MgY2Te4 (R-3m)

MgY2Te4 was built from MgBi2Te4 (R-3m; itself a constructed crystal) by replacing Bi by Y.

Structure relaxed by r2SCAN+D3(BJ) in the program VASP. Also run on that structure: G0W0@r2SCAN (VASP). Relaxed separately: rev-vdW-DF2 (VASP).

Computing times, on virtual CPUs of a shared Intel Xeon server
Method | k-points | One run
r2SCAN+D3(BJ) (VASP) | 6×6×6 | 5.7 min on 1 CPU
rev-vdW-DF2 (VASP) | 6×6×6 | 4.4 min on 1 CPU
HSE06+D3(BJ) (VASP) | 4×4×4 | 8.6 min on 16 CPUs
DD-r2SCANH (VASP) | 4×4×4 | 5.3 min on 16 CPUs
G0W0@r2SCAN (VASP) | 4×4×4 | 27 min on 16 CPUs
One run is the wall time to compute the 7-atom cell from scratch, at fixed geometry with those k-points, plus any analysis of its bands, orbitals and charges, which differs between methods. One run of DD-r2SCANH (VASP) leaves out the run for its permittivity.

The G0W0@r2SCAN gap is rough, as its basis and k-mesh aren't fully converged. Spin-orbit coupling is left out of the properties listed below, though the crystal holds Te.

The crystal is trigonal (R-3m). Its primitive cell in extended XYZ format, in Å:
7
Lattice="2.1555 3.7335 0 -2.1555 3.7335 0 0 -2.489 13.916" pbc="T T T"
Mg 0 0 0
Te 0 0 5.291
Te 0 4.978 8.625
Te 0 0 12.273
Te 0 4.978 1.643
Y 0 2.489 3.694
Y 0 2.489 10.222

Y has 6 Te at 2.96 to 3.22 Å; Mg has 6 Te at 2.98 Å.

Band gap (eV): r2SCAN+D3(BJ) gives 1.54, G0W0@r2SCAN gives 2.06, rev-vdW-DF2 gives 1.15
Formation energy (eV/atom): r2SCAN+D3(BJ) gives −1.443, rev-vdW-DF2 gives −1.227
Volume per atom (Å³): r2SCAN+D3(BJ) gives 32.00, rev-vdW-DF2 gives 31.81
Bulk modulus (GPa): r2SCAN+D3(BJ) gives 30, rev-vdW-DF2 gives 30
Harmonic-mean electron mass (m_e): r2SCAN+D3(BJ) gives 0.444
Harmonic-mean hole mass (m_e): r2SCAN+D3(BJ) gives 0.62

In r2SCAN+D3(BJ) the gap is indirect; the valence edge is mainly Te p; the conduction edge is mainly Y d.

At 0 K, the machine-learned potential PET-MAD-S 1.6+D3(BJ) finds no imaginary vibration in a supercell of 28 atoms.